Relaxed structures from a DFT study of trifluoroacetylacetone (enol) adsorbed on TiN(111), with a full layer of NH in the places of the next N

They can include metastable forms and reference structures, such as a clean host or a free molecule. Learned potentials proposed many of the starting structures, and made any amorphous part.

A slab (C5F3H17N48O14Ti48), relaxed in r2SCAN+rVV10 with the first 48 atoms held:
135
Lattice="10.3475 0 0 -5.1737 8.9612 0 0 0 31" pbc="T T F"
O 1.725 0 5
O 6.898 0 5
O -0.862 1.494 5
O 4.311 1.494 5
O 1.725 2.987 5
O 6.898 2.987 5
O -0.862 4.481 5
O 4.311 4.481 5
O -3.449 5.974 5
O 1.725 5.974 5
O -0.862 7.468 5
O 4.311 7.468 5
Ti 3.449 0 5.95
Ti 8.623 0 5.95
Ti 0.862 1.494 5.95
Ti 6.036 1.494 5.95
Ti -1.725 2.987 5.95
Ti 3.449 2.987 5.95
Ti 0.862 4.481 5.95
Ti 6.036 4.481 5.95
Ti -1.725 5.974 5.95
Ti 3.449 5.974 5.95
Ti -4.311 7.468 5.95
Ti 0.862 7.468 5.95
N 0 0 7.17
N 5.174 0 7.17
N 2.587 1.494 7.17
N 7.761 1.494 7.17
N 0 2.987 7.17
N 5.174 2.987 7.17
N -2.587 4.481 7.17
N 2.587 4.481 7.17
N 0 5.974 7.17
N 5.174 5.974 7.17
N -2.587 7.468 7.17
N 2.587 7.468 7.17
Ti 1.725 0 8.389
Ti 6.898 0 8.389
Ti -0.862 1.494 8.389
Ti 4.311 1.494 8.389
Ti 1.725 2.987 8.389
Ti 6.898 2.987 8.389
Ti -0.862 4.481 8.389
Ti 4.311 4.481 8.389
Ti -3.449 5.974 8.389
Ti 1.725 5.974 8.389
Ti -0.862 7.468 8.389
Ti 4.311 7.468 8.389
N 8.623 0 9.609
N 0.863 1.494 9.608
N 6.035 1.494 9.611
N -1.725 2.988 9.61
N 3.45 2.988 9.61
N 0.862 4.482 9.61
N 6.036 4.481 9.612
N -1.724 5.974 9.612
N 3.45 5.975 9.611
N -4.31 7.467 9.611
N 0.862 7.468 9.611
N -1.724 8.96 9.611
Ti -0.001 0.001 10.829
Ti 5.173 0 10.837
Ti 2.589 1.495 10.83
Ti 7.76 1.494 10.83
Ti 0.001 2.989 10.828
Ti 5.172 2.988 10.834
Ti -2.587 4.483 10.837
Ti 2.589 4.482 10.831
Ti 0.001 5.976 10.838
Ti 5.175 5.975 10.836
Ti -2.585 7.467 10.839
Ti 2.589 7.47 10.833
N 1.726 0 12.046
N 9.483 1.492 12.044
N 1.727 2.989 12.045
N 6.897 2.989 12.048
N 1.726 5.976 12.049
N 6.9 0 12.051
N 4.311 1.495 12.052
N -0.863 4.483 12.052
N 4.311 4.481 12.054
N -3.447 5.975 12.058
N -0.863 7.467 12.059
N 4.311 7.469 12.052
Ti 3.455 0.009 13.289
Ti 8.627 0.004 13.293
Ti 0.867 1.493 13.267
Ti 6.041 1.502 13.28
Ti -1.717 2.991 13.279
Ti 3.45 2.99 13.291
Ti 0.862 4.478 13.278
Ti 6.037 4.488 13.291
Ti -1.721 5.981 13.311
Ti 3.445 5.977 13.288
Ti -4.314 7.473 13.284
Ti 0.863 7.474 13.289
N 0.005 0.005 14.349
N 7.766 1.498 14.349
N 0.001 2.985 14.335
N 5.178 0.006 14.354
N 2.583 1.494 14.355
N 5.178 2.988 14.357
N 2.582 4.48 14.356
N 7.76 4.478 14.355
N 0.005 5.973 14.357
N 5.171 5.977 14.355
N -2.59 7.475 14.359
N 2.585 7.468 14.357
H 0.03 2.894 15.344
H 0.018 0.048 15.363
H 5.19 0.003 15.369
H 2.522 1.483 15.368
H 7.712 1.516 15.362
H 5.159 2.964 15.371
H 7.758 4.388 15.366
H 2.552 4.481 15.371
H 0.116 5.898 15.363
H 5.149 5.989 15.369
H -2.656 7.532 15.37
H 2.597 7.478 15.371
H -1.596 6.214 16.708
F 3.874 8.552 17.273
O 0.14 1.842 17.432
H 0.47 3.404 17.413
O 0.182 4.373 17.433
F 7.198 0.7 17.521
C -1.098 1.937 17.631
C -1.132 4.351 17.595
C -1.813 3.153 17.698
C -1.767 5.688 17.653
H -2.838 5.615 17.83
C 8.493 0.634 17.905
H 7.466 3.155 17.853
H -1.306 6.286 18.444
F 8.496 0.351 19.222

A slab (C5F3H17N48O14Ti48), relaxed in r2SCAN+rVV10 with the first 48 atoms held:
135
Lattice="10.3475 0 0 -5.1737 8.9612 0 0 0 31" pbc="T T F"
O 1.725 0 5
O 6.898 0 5
O -0.862 1.494 5
O 4.311 1.494 5
O 1.725 2.987 5
O 6.898 2.987 5
O -0.862 4.481 5
O 4.311 4.481 5
O -3.449 5.974 5
O 1.725 5.974 5
O -0.862 7.468 5
O 4.311 7.468 5
Ti 3.449 0 5.95
Ti 8.623 0 5.95
Ti 0.862 1.494 5.95
Ti 6.036 1.494 5.95
Ti -1.725 2.987 5.95
Ti 3.449 2.987 5.95
Ti 0.862 4.481 5.95
Ti 6.036 4.481 5.95
Ti -1.725 5.974 5.95
Ti 3.449 5.974 5.95
Ti -4.311 7.468 5.95
Ti 0.862 7.468 5.95
N 0 0 7.17
N 5.174 0 7.17
N 2.587 1.494 7.17
N 7.761 1.494 7.17
N 0 2.987 7.17
N 5.174 2.987 7.17
N -2.587 4.481 7.17
N 2.587 4.481 7.17
N 0 5.974 7.17
N 5.174 5.974 7.17
N -2.587 7.468 7.17
N 2.587 7.468 7.17
Ti 1.725 0 8.389
Ti 6.898 0 8.389
Ti -0.862 1.494 8.389
Ti 4.311 1.494 8.389
Ti 1.725 2.987 8.389
Ti 6.898 2.987 8.389
Ti -0.862 4.481 8.389
Ti 4.311 4.481 8.389
Ti -3.449 5.974 8.389
Ti 1.725 5.974 8.389
Ti -0.862 7.468 8.389
Ti 4.311 7.468 8.389
N 3.448 0.001 9.611
N 8.623 0 9.61
N 0.863 1.494 9.611
N 6.036 1.494 9.61
N -1.724 2.987 9.61
N 3.45 2.987 9.611
N 0.863 4.481 9.61
N 6.036 4.481 9.611
N -1.725 5.975 9.61
N 3.45 5.974 9.61
N -4.312 7.468 9.611
N 0.862 7.468 9.609
Ti 0.002 0.002 10.836
Ti 5.175 0.001 10.832
Ti 2.586 1.493 10.839
Ti 7.761 1.495 10.831
Ti 0.001 2.992 10.834
Ti 5.175 2.989 10.834
Ti -2.585 4.481 10.833
Ti 2.588 4.48 10.833
Ti -0.002 5.974 10.829
Ti 5.173 5.973 10.836
Ti -2.588 7.469 10.836
Ti 2.587 7.468 10.829
N 6.898 0.001 12.047
N -0.862 1.495 12.049
N 1.725 5.973 12.046
N -0.862 7.468 12.048
N 4.311 7.467 12.05
N 1.725 0 12.057
N 4.312 1.494 12.052
N 1.725 2.988 12.053
N 6.898 2.988 12.05
N -0.861 4.481 12.051
N 4.312 4.481 12.053
N -3.449 5.974 12.051
Ti 3.45 0.005 13.292
Ti 0.865 1.497 13.291
Ti 6.035 1.495 13.288
Ti -1.724 2.986 13.284
Ti 3.455 2.998 13.286
Ti 0.866 4.484 13.287
Ti 6.041 4.487 13.291
Ti -1.716 5.972 13.281
Ti 3.456 5.981 13.288
Ti -4.306 7.475 13.294
Ti 0.863 7.47 13.276
Ti 3.443 8.959 13.283
N 10.344 0.003 14.346
N 2.586 7.467 14.345
N 0.001 8.96 14.348
N 2.59 1.497 14.356
N 7.761 1.492 14.35
N 0 2.985 14.357
N 5.176 2.987 14.356
N -2.585 4.48 14.355
N 2.587 4.485 14.356
N 0.003 5.976 14.354
N 5.177 5.975 14.353
N -2.583 7.466 14.356
H 10.222 0.029 15.353
H 2.611 1.521 15.37
H 7.756 1.494 15.365
H -0.014 2.993 15.372
H 5.19 2.97 15.371
H 2.58 4.501 15.371
H 7.755 4.468 15.37
H 0.033 5.996 15.369
H 5.189 6.01 15.368
H -2.548 7.378 15.366
H 2.514 7.404 15.357
H 0.001 8.925 15.362
H -3.479 8.749 16.717
H 3.882 6.91 17.424
O 4.878 7.093 17.442
F 6.673 1.757 17.464
O 2.368 7.383 17.506
C 4.992 8.398 17.636
F 0.238 8.954 17.574
C 2.588 8.602 17.723
C -3.961 8.9 17.689
C 9.043 0.231 17.775
H 1.242 0.998 17.936
C 6.553 0.531 18.022
H 9.153 1.291 17.953
H -3.387 8.336 18.428
F 6.412 0.72 19.349

A slab (C5F3H17N48O14Ti48), relaxed in r2SCAN+rVV10 with the first 48 atoms held:
135
Lattice="10.3475 0 0 -5.1737 8.9612 0 0 0 31" pbc="T T F"
O 1.725 0 5
O 6.898 0 5
O -0.862 1.494 5
O 4.311 1.494 5
O 1.725 2.987 5
O 6.898 2.987 5
O -0.862 4.481 5
O 4.311 4.481 5
O -3.449 5.974 5
O 1.725 5.974 5
O -0.862 7.468 5
O 4.311 7.468 5
Ti 3.449 0 5.95
Ti 8.623 0 5.95
Ti 0.862 1.494 5.95
Ti 6.036 1.494 5.95
Ti -1.725 2.987 5.95
Ti 3.449 2.987 5.95
Ti 0.862 4.481 5.95
Ti 6.036 4.481 5.95
Ti -1.725 5.974 5.95
Ti 3.449 5.974 5.95
Ti -4.311 7.468 5.95
Ti 0.862 7.468 5.95
N 0 0 7.17
N 5.174 0 7.17
N 2.587 1.494 7.17
N 7.761 1.494 7.17
N 0 2.987 7.17
N 5.174 2.987 7.17
N -2.587 4.481 7.17
N 2.587 4.481 7.17
N 0 5.974 7.17
N 5.174 5.974 7.17
N -2.587 7.468 7.17
N 2.587 7.468 7.17
Ti 1.725 0 8.389
Ti 6.898 0 8.389
Ti -0.862 1.494 8.389
Ti 4.311 1.494 8.389
Ti 1.725 2.987 8.389
Ti 6.898 2.987 8.389
Ti -0.862 4.481 8.389
Ti 4.311 4.481 8.389
Ti -3.449 5.974 8.389
Ti 1.725 5.974 8.389
Ti -0.862 7.468 8.389
Ti 4.311 7.468 8.389
N 3.449 0.001 9.61
N 8.623 0.001 9.609
N 0.863 1.494 9.61
N 6.036 1.494 9.611
N -1.725 2.988 9.61
N 3.45 2.988 9.612
N 0.863 4.481 9.61
N 6.036 4.48 9.612
N -1.725 5.974 9.61
N 3.45 5.974 9.611
N -4.312 7.467 9.61
N 0.862 7.468 9.61
Ti 0 0.002 10.829
Ti 5.174 -0.001 10.833
Ti 2.587 1.494 10.835
Ti 7.762 1.494 10.833
Ti 0.001 2.991 10.829
Ti 5.174 2.989 10.841
Ti -2.583 4.481 10.836
Ti 2.589 4.481 10.835
Ti -0.002 5.975 10.83
Ti 5.174 5.973 10.837
Ti -2.586 7.469 10.833
Ti 2.586 7.471 10.83
N 1.726 0.002 12.048
N 6.899 0 12.05
N -0.863 1.494 12.047
N 1.724 5.975 12.045
N 4.309 7.47 12.046
N 4.311 1.495 12.053
N 1.725 2.988 12.05
N 6.899 2.988 12.053
N -0.863 4.482 12.052
N 4.311 4.48 12.059
N -3.447 5.974 12.052
N -0.862 7.468 12.051
Ti 3.454 0.01 13.288
Ti 0.863 1.499 13.281
Ti 6.043 1.493 13.283
Ti 3.451 2.996 13.302
Ti 8.621 2.988 13.287
Ti 0.855 4.482 13.278
Ti 6.038 4.488 13.296
Ti -1.723 5.982 13.292
Ti 3.455 5.976 13.287
Ti -4.304 7.479 13.275
Ti 0.867 7.469 13.284
Ti 3.45 8.955 13.29
N 0.001 0.001 14.343
N 5.175 5.982 14.347
N 2.587 7.467 14.35
N 5.175 0.001 14.353
N 2.587 1.495 14.354
N 7.762 1.494 14.355
N -0.002 2.987 14.351
N 5.176 2.985 14.357
N -2.588 4.483 14.36
N 2.58 4.485 14.354
N 0.004 5.975 14.355
N -2.588 7.472 14.356
H 10.308 0.014 15.356
H 2.554 1.484 15.368
H 7.802 1.45 15.369
H 5.22 2.905 15.367
H -0.006 2.957 15.365
H -2.571 4.463 15.374
H 2.476 4.531 15.362
H 0.026 5.972 15.37
H 5.224 6.076 15.357
H 2.569 7.376 15.363
H -2.6 7.487 15.371
H 0.004 8.934 15.368
H 4.221 4.395 16.544
F 0.942 1.531 17.198
O 2.953 6.755 17.397
H 3.262 8.209 17.482
O 9.077 0.06 17.585
C 4.236 4.754 17.58
C 4.097 6.244 17.57
C 5.247 7.078 17.729
C 5.078 8.438 17.73
F -2.943 8.835 17.754
H 6.228 6.652 17.872
C 1.033 0.44 17.983
H 5.168 4.429 18.042
H 3.385 4.308 18.096
F 1.031 0.877 19.256

A slab (C5F3H17N48O14Ti48), relaxed in r2SCAN+rVV10 with the first 48 atoms held:
135
Lattice="10.3475 0 0 -5.1737 8.9612 0 0 0 31" pbc="T T F"
O 1.725 0 5
O 6.898 0 5
O -0.862 1.494 5
O 4.311 1.494 5
O 1.725 2.987 5
O 6.898 2.987 5
O -0.862 4.481 5
O 4.311 4.481 5
O -3.449 5.974 5
O 1.725 5.974 5
O -0.862 7.468 5
O 4.311 7.468 5
Ti 3.449 0 5.95
Ti 8.623 0 5.95
Ti 0.862 1.494 5.95
Ti 6.036 1.494 5.95
Ti -1.725 2.987 5.95
Ti 3.449 2.987 5.95
Ti 0.862 4.481 5.95
Ti 6.036 4.481 5.95
Ti -1.725 5.974 5.95
Ti 3.449 5.974 5.95
Ti -4.311 7.468 5.95
Ti 0.862 7.468 5.95
N 0 0 7.17
N 5.174 0 7.17
N 2.587 1.494 7.17
N 7.761 1.494 7.17
N 0 2.987 7.17
N 5.174 2.987 7.17
N -2.587 4.481 7.17
N 2.587 4.481 7.17
N 0 5.974 7.17
N 5.174 5.974 7.17
N -2.587 7.468 7.17
N 2.587 7.468 7.17
Ti 1.725 0 8.389
Ti 6.898 0 8.389
Ti -0.862 1.494 8.389
Ti 4.311 1.494 8.389
Ti 1.725 2.987 8.389
Ti 6.898 2.987 8.389
Ti -0.862 4.481 8.389
Ti 4.311 4.481 8.389
Ti -3.449 5.974 8.389
Ti 1.725 5.974 8.389
Ti -0.862 7.468 8.389
Ti 4.311 7.468 8.389
N 3.449 0 9.61
N 8.623 0 9.611
N 0.862 1.494 9.611
N 6.037 1.494 9.609
N -1.723 2.987 9.611
N 3.449 2.988 9.61
N 0.862 4.48 9.612
N 6.037 4.482 9.61
N -1.724 5.974 9.61
N 3.449 5.974 9.61
N -4.312 7.468 9.611
N 0.863 7.467 9.61
Ti 0.001 0.002 10.838
Ti 5.178 0.002 10.829
Ti 2.585 1.495 10.833
Ti 7.759 1.494 10.833
Ti 0.002 2.986 10.838
Ti 5.176 2.989 10.828
Ti -2.586 4.482 10.833
Ti 2.589 4.481 10.835
Ti -0.001 5.975 10.834
Ti 5.171 5.974 10.832
Ti -2.586 7.468 10.831
Ti 2.587 7.467 10.835
N 4.313 1.495 12.043
N 6.898 2.987 12.049
N -3.448 5.973 12.049
N -0.862 7.467 12.048
N 1.723 0.003 12.051
N 6.898 0.001 12.051
N -0.859 1.494 12.055
N 1.724 2.986 12.056
N -0.862 4.482 12.052
N 4.312 4.481 12.051
N 1.725 5.975 12.052
N 4.31 7.467 12.051
Ti 8.624 0.007 13.284
Ti 0.875 1.497 13.313
Ti 6.036 1.498 13.285
Ti -1.72 2.989 13.283
Ti 3.451 2.994 13.281
Ti 0.866 4.489 13.289
Ti 6.035 4.481 13.283
Ti -1.721 5.972 13.296
Ti 3.451 5.984 13.292
Ti -4.308 7.468 13.278
Ti 0.861 7.477 13.288
Ti -1.724 8.959 13.271
N 5.171 0.004 14.348
N -2.586 7.468 14.341
N 2.595 1.494 14.354
N 7.76 1.496 14.354
N 0.001 2.988 14.357
N 5.173 2.985 14.356
N 2.589 4.485 14.354
N 7.758 4.48 14.352
N 0.001 5.975 14.353
N 5.176 5.976 14.355
N 2.587 7.471 14.356
N 5.175 8.957 14.354
H 5.099 0.04 15.36
H 2.755 1.449 15.357
H 7.74 1.494 15.368
H -0.031 3.027 15.371
H 5.158 2.96 15.371
H 7.737 4.437 15.364
H 2.58 4.461 15.369
H 0.01 6.008 15.368
H 5.186 5.953 15.369
H -2.618 7.45 15.355
H 2.549 7.46 15.371
H 5.141 8.906 15.366
H 1.098 1.265 16.774
F -0.871 4.465 17.184
O 3.535 0.331 17.299
H -0.741 8.123 17.358
O -0.522 7.109 17.483
C -2.755 8.761 17.577
C 1.214 0.68 17.691
C -1.709 6.599 17.742
C -2.854 7.354 17.796
H 0.302 0.115 17.881
F 7.444 4.574 17.944
C -1.682 5.124 18.037
H -3.801 6.89 18.024
H 1.366 1.393 18.506
F -1.22 4.877 19.277

A slab (C5F3H17N48O14Ti48), relaxed in rev-vdW-DF2 with the first 48 atoms held:
135
Lattice="10.362 0 0 -5.181 8.9737 0 0 0 31.0434" pbc="T T F"
O 1.727 0 5.007
O 6.908 0 5.007
O -0.863 1.496 5.007
O 4.317 1.496 5.007
O 1.727 2.991 5.007
O 6.908 2.991 5.007
O -0.863 4.487 5.007
O 4.317 4.487 5.007
O -3.454 5.982 5.007
O 1.727 5.982 5.007
O -0.863 7.479 5.007
O 4.317 7.479 5.007
Ti 3.454 0 5.958
Ti 8.635 0 5.958
Ti 0.863 1.496 5.958
Ti 6.045 1.496 5.958
Ti -1.727 2.991 5.958
Ti 3.454 2.991 5.958
Ti 0.863 4.487 5.958
Ti 6.045 4.487 5.958
Ti -1.727 5.982 5.958
Ti 3.454 5.982 5.958
Ti -4.317 7.479 5.958
Ti 0.863 7.479 5.958
N 0 0 7.18
N 5.181 0 7.18
N 2.591 1.496 7.18
N 7.772 1.496 7.18
N 0 2.991 7.18
N 5.181 2.991 7.18
N -2.591 4.487 7.18
N 2.591 4.487 7.18
N 0 5.982 7.18
N 5.181 5.982 7.18
N -2.591 7.479 7.18
N 2.591 7.479 7.18
Ti 1.727 0 8.401
Ti 6.908 0 8.401
Ti -0.863 1.496 8.401
Ti 4.317 1.496 8.401
Ti 1.727 2.991 8.401
Ti 6.908 2.991 8.401
Ti -0.863 4.487 8.401
Ti 4.317 4.487 8.401
Ti -3.454 5.982 8.401
Ti 1.727 5.982 8.401
Ti -0.863 7.479 8.401
Ti 4.317 7.479 8.401
N 3.455 0 9.625
N 8.636 0 9.622
N 0.864 1.496 9.623
N 6.044 1.496 9.623
N -1.727 2.993 9.622
N 3.454 2.991 9.624
N 0.864 4.488 9.623
N 6.045 4.487 9.623
N -1.726 5.984 9.624
N 3.454 5.983 9.623
N -4.316 7.478 9.624
N 0.863 7.479 9.624
Ti 0.002 0 10.846
Ti 7.772 1.497 10.845
Ti 0.002 2.993 10.846
Ti 5.181 2.993 10.85
Ti -2.591 4.488 10.849
Ti 2.591 4.488 10.849
Ti 5.179 5.984 10.848
Ti 2.595 7.48 10.847
Ti 5.181 0.001 10.853
Ti 2.589 1.498 10.851
Ti 0.001 5.986 10.853
Ti -2.589 7.48 10.854
N 1.727 0.001 12.068
N 6.908 0 12.065
N -0.863 1.495 12.06
N 4.317 1.496 12.069
N 1.727 2.992 12.067
N 6.908 2.992 12.064
N -0.863 4.489 12.066
N 4.317 4.488 12.067
N -3.453 5.984 12.067
N 1.728 5.982 12.066
N -0.863 7.479 12.074
N 4.317 7.478 12.066
Ti 3.46 0.005 13.31
Ti 8.633 0.003 13.294
Ti 0.865 1.496 13.299
Ti 6.053 1.507 13.299
Ti -1.726 2.997 13.294
Ti 3.458 2.993 13.302
Ti 0.864 4.478 13.302
Ti 6.047 4.495 13.299
Ti -1.721 5.987 13.314
Ti 3.451 5.983 13.302
Ti 0.864 7.48 13.306
Ti 6.04 7.484 13.299
N -0.002 0.003 14.381
N 5.186 0.005 14.383
N 2.592 1.495 14.383
N 7.776 1.498 14.371
N -0.002 2.988 14.377
N 5.184 2.994 14.377
N -2.591 4.486 14.375
N 2.59 4.487 14.382
N 0.003 5.982 14.375
N 5.182 5.984 14.381
N -2.595 7.479 14.38
N 2.589 7.479 14.382
H 10.329 0.021 15.405
H 5.237 0.052 15.404
H 2.57 1.507 15.407
H 7.816 1.478 15.393
H -0.084 2.922 15.397
H 5.178 2.993 15.401
H 2.573 4.481 15.406
H 7.752 4.492 15.4
H 0.076 5.902 15.394
H 5.167 5.968 15.405
H -2.65 7.474 15.401
H 2.59 7.478 15.406
H -0.994 7.614 16.895
F 6.98 1.356 17.49
O -1.148 2.869 17.528
H -0.241 4.162 17.451
O -0.104 5.18 17.489
F 5.729 3.134 17.748
C -1.31 5.687 17.744
C 8.118 3.448 17.791
C -1.35 7.17 17.841
C -2.409 4.854 17.891
C 6.909 2.555 18.111
H 6.977 5.281 18.112
H -2.362 7.533 18.053
H -0.667 7.518 18.633
F 6.832 2.309 19.446

A slab (C5F3H17N48O14Ti48), relaxed in vdW-DF2 with the first 48 atoms held:
135
Lattice="10.6041 0 0 -5.3021 9.1834 0 0 0 31.7688" pbc="T T F"
O 1.768 0 5.124
O 7.069 0 5.124
O -0.883 1.531 5.124
O 4.418 1.531 5.124
O 1.768 3.061 5.124
O 7.069 3.061 5.124
O -0.883 4.592 5.124
O 4.418 4.592 5.124
O -3.535 6.122 5.124
O 1.768 6.122 5.124
O -0.883 7.653 5.124
O 4.418 7.653 5.124
Ti 3.534 0 6.098
Ti 8.837 0 6.098
Ti 0.883 1.531 6.098
Ti 6.186 1.531 6.098
Ti -1.768 3.061 6.098
Ti 3.534 3.061 6.098
Ti 0.883 4.592 6.098
Ti 6.186 4.592 6.098
Ti -1.768 6.122 6.098
Ti 3.534 6.122 6.098
Ti -4.418 7.653 6.098
Ti 0.883 7.653 6.098
N 0 0 7.348
N 5.302 0 7.348
N 2.651 1.531 7.348
N 7.953 1.531 7.348
N 0 3.061 7.348
N 5.302 3.061 7.348
N -2.651 4.592 7.348
N 2.651 4.592 7.348
N 0 6.122 7.348
N 5.302 6.122 7.348
N -2.651 7.653 7.348
N 2.651 7.653 7.348
Ti 1.768 0 8.597
Ti 7.069 0 8.597
Ti -0.883 1.531 8.597
Ti 4.418 1.531 8.597
Ti 1.768 3.061 8.597
Ti 7.069 3.061 8.597
Ti -0.883 4.592 8.597
Ti 4.418 4.592 8.597
Ti -3.535 6.122 8.597
Ti 1.768 6.122 8.597
Ti -0.883 7.653 8.597
Ti 4.418 7.653 8.597
N 3.535 0 9.849
N 8.838 0.001 9.846
N 0.884 1.531 9.847
N 6.185 1.531 9.847
N -1.767 3.063 9.846
N 3.534 3.061 9.848
N 0.884 4.593 9.847
N 6.186 4.592 9.847
N -1.767 6.123 9.848
N 3.535 6.122 9.847
N -4.417 7.653 9.848
N 0.884 7.654 9.848
Ti 0.002 0 11.099
Ti 5.302 0.002 11.104
Ti 2.649 1.533 11.104
Ti 7.953 1.531 11.097
Ti 0.002 3.063 11.099
Ti 5.302 3.062 11.102
Ti -2.651 4.593 11.101
Ti 2.652 4.594 11.101
Ti 0.001 6.125 11.104
Ti 5.301 6.124 11.1
Ti -2.649 7.655 11.106
Ti 2.656 7.655 11.098
N 1.767 0.001 12.348
N 7.07 0 12.343
N -0.883 1.53 12.34
N 4.418 1.531 12.347
N 1.767 3.062 12.347
N 7.069 3.062 12.343
N -0.883 4.593 12.345
N 4.418 4.593 12.345
N -3.534 6.124 12.345
N 1.769 6.122 12.344
N 4.418 7.653 12.345
N -0.884 7.654 12.35
Ti 3.542 0.005 13.624
Ti 8.836 0.004 13.611
Ti 0.885 1.531 13.618
Ti 6.193 1.542 13.616
Ti -1.766 3.066 13.61
Ti 3.539 3.064 13.618
Ti 0.883 4.584 13.62
Ti 6.187 4.6 13.613
Ti -1.76 6.127 13.627
Ti 3.532 6.124 13.617
Ti -4.421 7.658 13.615
Ti 0.885 7.656 13.616
N 5.307 0.004 14.695
N 10.602 0.002 14.694
N 2.652 1.53 14.696
N 7.957 1.532 14.684
N -0.002 3.058 14.691
N 5.304 3.063 14.69
N -2.652 4.592 14.687
N 2.65 4.593 14.696
N 0.003 6.122 14.686
N 5.302 6.123 14.694
N -2.653 7.653 14.695
N 2.649 7.654 14.694
H 5.347 0.036 15.714
H 10.578 0.018 15.714
H 2.638 1.54 15.716
H 7.983 1.518 15.702
H -0.07 3.011 15.709
H 5.306 3.066 15.709
H 2.644 4.591 15.716
H 7.939 4.603 15.706
H 0.07 6.084 15.702
H 5.292 6.11 15.714
H -2.688 7.651 15.713
H 2.648 7.655 15.714
H -0.981 7.897 17.348
H -0.076 4.479 17.835
F 7.237 1.569 17.86
O -1.112 3.069 17.888
O -0.009 5.475 17.897
F 5.994 3.398 17.992
C 8.415 3.672 18.159
C -1.253 5.94 18.161
C -2.334 5.088 18.289
C -1.318 7.432 18.282
C 7.163 2.804 18.443
H 7.3 5.508 18.51
H -2.331 7.768 18.501
H -0.647 7.778 19.073
F 6.999 2.601 19.797
